Relaxed surfaces of Au5Zn (Cmmm)

Miller indices refer to the conventional cell with roughly a = 4.0 Å, b = 12.3 Å, c = 4.2 Å. A slab's termination, or an adsorbate's site, needn't be the most stable one. Unless it was free, the lattice is the bulk crystal's, which may come from another functional.

A (131) slab with Au12 beyond the crystal's formula (27 Au and 3 Zn atoms), relaxed in r2SCAN:
30
Lattice="5.7785 0 0 -1.7297 7.4908 0 0 0 23.7607" pbc="T T F"
Au -0.423 4.994 7.089
Au 2.462 4.97 7.131
Au 0.921 7.482 7.125
Au 1.126 2.494 7.161
Au 3.975 2.504 7.167
Au 3.818 7.478 7.175
Au -0.337 3.297 9.546
Zn 2.569 3.33 9.456
Au 3.895 5.744 9.546
Au 1.036 5.798 9.549
Au 4.106 0.831 9.569
Au 1.212 0.894 9.597
Au 1.179 4.069 11.802
Zn -0.19 1.664 11.88
Au 2.699 1.664 11.88
Au 4.054 4.14 11.867
Au -0.386 6.68 11.894
Au 2.489 6.751 11.959
Au 5.736 0.032 14.215
Au 4.186 2.435 14.163
Au 1.292 2.498 14.191
Au 2.632 5.022 14.212
Au -0.226 5.076 14.214
Zn 1.1 7.489 14.304
Au 1.423 0.824 16.594
Au 4.272 0.835 16.6
Au -0.15 3.342 16.586
Au 2.748 3.337 16.636
Au 1.207 5.849 16.629
Au 4.092 5.826 16.672

A (131) slab with Au12 beyond the crystal's formula (52 Au and 8 Zn atoms), relaxed in r2SCAN:
60
Lattice="7.6879 0 0 2.6002 11.2608 0 0 0 23.7607" pbc="T T F"
Au 5.589 2.177 7.131
Au 8.313 3.111 7.13
Au 3.481 3.997 7.146
Au 6.893 7.712 7.118
Au 2.009 8.665 7.145
Au 7.565 10.56 7.098
Au 7.725 0.245 7.198
Au 2.842 1.229 7.181
Zn 6.277 4.933 7.223
Au 9.004 5.847 7.183
Au 4.217 6.778 7.158
Au 4.785 9.592 7.165
Zn 3.96 2.381 9.45
Au 6.015 0.561 9.547
Au 4.611 5.21 9.529
Au 7.318 6.172 9.538
Zn 5.268 8.022 9.454
Au 8.021 8.943 9.541
Au 5.893 10.854 9.536
Au 1.184 1.454 9.571
Au 6.725 3.335 9.551
Au 1.928 4.248 9.616
Au 2.502 7.065 9.558
Au 3.197 9.886 9.587
Au 4.985 3.563 11.806
Au 6.309 9.194 11.796
Au 4.417 0.745 11.873
Au 2.303 2.615 11.898
Au 7.898 4.508 11.893
Zn 2.965 5.441 11.88
Au 5.719 6.374 11.868
Au 3.626 8.268 11.862
Au 9.2 10.138 11.887
Zn 4.265 11.071 11.88
Au 7.308 1.688 11.965
Au 8.632 7.32 11.954
Au 4.001 6.634 14.144
Au 0.037 0.028 14.224
Au 2.732 0.996 14.174
Au 5.596 1.939 14.22
Au 3.427 3.817 14.203
Au 6.299 4.71 14.222
Au 1.318 5.672 14.231
Au 6.892 7.547 14.21
Au 4.745 9.428 14.189
Au 7.602 10.321 14.214
Zn 0.661 2.86 14.307
Zn 1.969 8.502 14.311
Zn 7.34 5.949 16.538
Au 1.144 1.29 16.596
Au 3.92 2.217 16.616
Au 6.724 3.17 16.643
Au 1.712 4.104 16.603
Au 4.613 5.036 16.578
Au 2.448 6.885 16.615
Au 5.304 7.772 16.631
Au 8.028 8.705 16.629
Au 3.087 9.653 16.58
Au 5.892 10.637 16.563
Au 6.052 0.322 16.663

A (131) slab (25 Au and 5 Zn atoms), relaxed in r2SCAN:
30
Lattice="5.7785 0 0 -1.7297 7.4908 0 0 0 23.7607" pbc="T T F"
Au 1.114 2.512 7.146
Au 2.426 4.981 7.126
Au 0.888 7.429 7.146
Au 3.981 2.592 7.17
Zn -0.431 5.017 7.239
Au 3.824 7.458 7.201
Zn 2.56 3.331 9.45
Au -0.332 3.334 9.516
Au 3.891 5.741 9.535
Au 1.202 0.928 9.606
Au 4.102 0.857 9.555
Au 1.028 5.819 9.553
Au 1.183 4.063 11.803
Zn -0.19 1.664 11.88
Au 2.699 1.664 11.88
Au 4.064 4.133 11.869
Au -0.395 6.687 11.892
Au 2.486 6.757 11.957
Au 4.197 2.401 14.155
Au 1.297 2.472 14.206
Au 2.64 5 14.207
Au -0.223 5.079 14.226
Au 4.001 7.485 14.245
Zn 1.109 7.488 14.311
Zn 4.1 5.802 16.521
Au 1.417 0.736 16.591
Au 4.285 0.817 16.615
Au -0.156 3.361 16.56
Au 2.781 3.39 16.614
Au 1.243 5.839 16.635

A (131) slab with Au10 beyond the crystal's formula (50 Au and 8 Zn atoms), relaxed in r2SCAN:
58
Lattice="5.7785 0 0 2.3191 14.9816 0 0 0 23.7607" pbc="T T F"
Au 4.935 14.772 7.118
Au 1.218 2.305 7.156
Au 4.023 2.322 7.167
Au 2.521 4.79 7.228
Au 3.689 7.579 7.23
Au 6.596 7.629 7.22
Au 2.215 10.147 7.182
Au 5.073 10.09 7.157
Au 6.481 12.459 7.169
Au 7.884 14.86 7.217
Zn 3.575 12.479 7.266
Au 5.519 3.359 9.303
Zn 2.658 3.266 9.395
Au 1.076 5.843 9.384
Au 4.005 5.778 9.369
Zn 6.561 10.898 9.531
Au 4.152 0.829 9.644
Au 2.352 8.396 9.592
Au 5.225 8.48 9.596
Au 3.66 10.873 9.622
Au 1.221 0.857 9.665
Au 2.138 13.264 9.661
Au 5.058 13.325 9.654
Au 1.207 4.057 11.631
Au 4.089 4.106 11.673
Au 5.435 6.636 11.763
Au 2.699 1.664 11.88
Zn 5.588 1.664 11.88
Au 2.527 6.708 11.854
Zn 3.859 9.155 11.88
Au 6.748 9.155 11.88
Au 5.19 11.603 11.907
Au 2.283 11.675 11.998
Au 3.628 14.205 12.087
Au 6.511 14.253 12.13
Au 1.246 2.499 14.117
Au 4.178 2.472 14.095
Au 2.659 4.985 14.107
Au 5.58 5.046 14.1
Au 4.058 7.437 14.139
Zn 1.156 7.413 14.23
Au 2.493 9.83 14.165
Au 5.365 9.915 14.168
Zn 2.74 0.063 14.366
Au 3.712 12.533 14.391
Au 6.641 12.467 14.377
Au 7.977 14.952 14.458
Au 5.612 3.45 16.543
Zn 4.143 5.832 16.495
Au 4.028 10.732 16.531
Au 6.9 10.682 16.541
Au 5.197 13.521 16.533
Au 1.375 1.007 16.594
Au 4.181 1.024 16.604
Au 2.782 3.538 16.643
Au 1.237 5.851 16.592
Au 2.644 8.22 16.604
Au 5.503 8.163 16.579

A (131) slab with AuZn beyond the crystal's formula (46 Au and 10 Zn atoms), relaxed in r2SCAN:
56
Lattice="5.7785 0 0 2.3191 14.9816 0 0 0 23.7607" pbc="T T F"
Au 2.346 5.195 6.885
Zn 5.231 5.177 7.13
Au 6.621 7.438 7.078
Au 2.32 9.825 7.116
Au 5.159 9.829 7.093
Au 3.815 7.426 7.155
Au 0.891 2.986 7.392
Zn 3.708 12.072 7.398
Au 6.592 12.092 7.379
Au 3.775 2.967 7.48
Au 4.161 0.812 9.179
Au 2.281 13.434 9.224
Au 5.08 13.409 9.237
Au 1.317 0.978 9.29
Au 0.994 5.713 9.634
Au 3.86 5.675 9.62
Au 2.371 8.211 9.598
Au 5.265 8.248 9.647
Au 3.771 10.659 9.615
Zn 6.697 10.652 9.585
Au 5.363 3.232 9.827
Zn 2.452 3.365 9.751
Au 3.72 14.196 11.643
Au 2.31 11.722 11.726
Au 5.254 11.656 11.719
Au 6.594 14.292 11.657
Au 2.699 1.664 11.88
Zn 5.588 1.664 11.88
Zn 3.859 9.155 11.88
Au 6.748 9.155 11.88
Au 5.407 6.589 12.035
Au 2.463 6.655 12.042
Au 1.124 4.018 12.104
Au 3.998 4.114 12.118
Au 0.035 0.097 13.934
Zn 5.266 14.945 14.009
Au 3.947 7.651 14.146
Au 2.453 10.062 14.114
Au 3.857 12.635 14.141
Au 6.724 12.597 14.126
Zn 6.799 7.658 14.175
Au 5.346 10.099 14.163
Au 4.082 2.351 14.471
Au 2.637 4.902 14.524
Au 5.436 4.877 14.537
Au 1.238 2.517 14.582
Au 1.623 0.362 16.281
Au 4.507 0.343 16.368
Au 1.125 6.219 16.381
Zn 4.009 6.239 16.362
Au 5.398 8.486 16.645
Au 3.903 10.885 16.606
Zn 2.487 13.134 16.631
Au 2.559 8.482 16.668
Au 6.876 10.873 16.682
Au 5.372 13.115 16.876
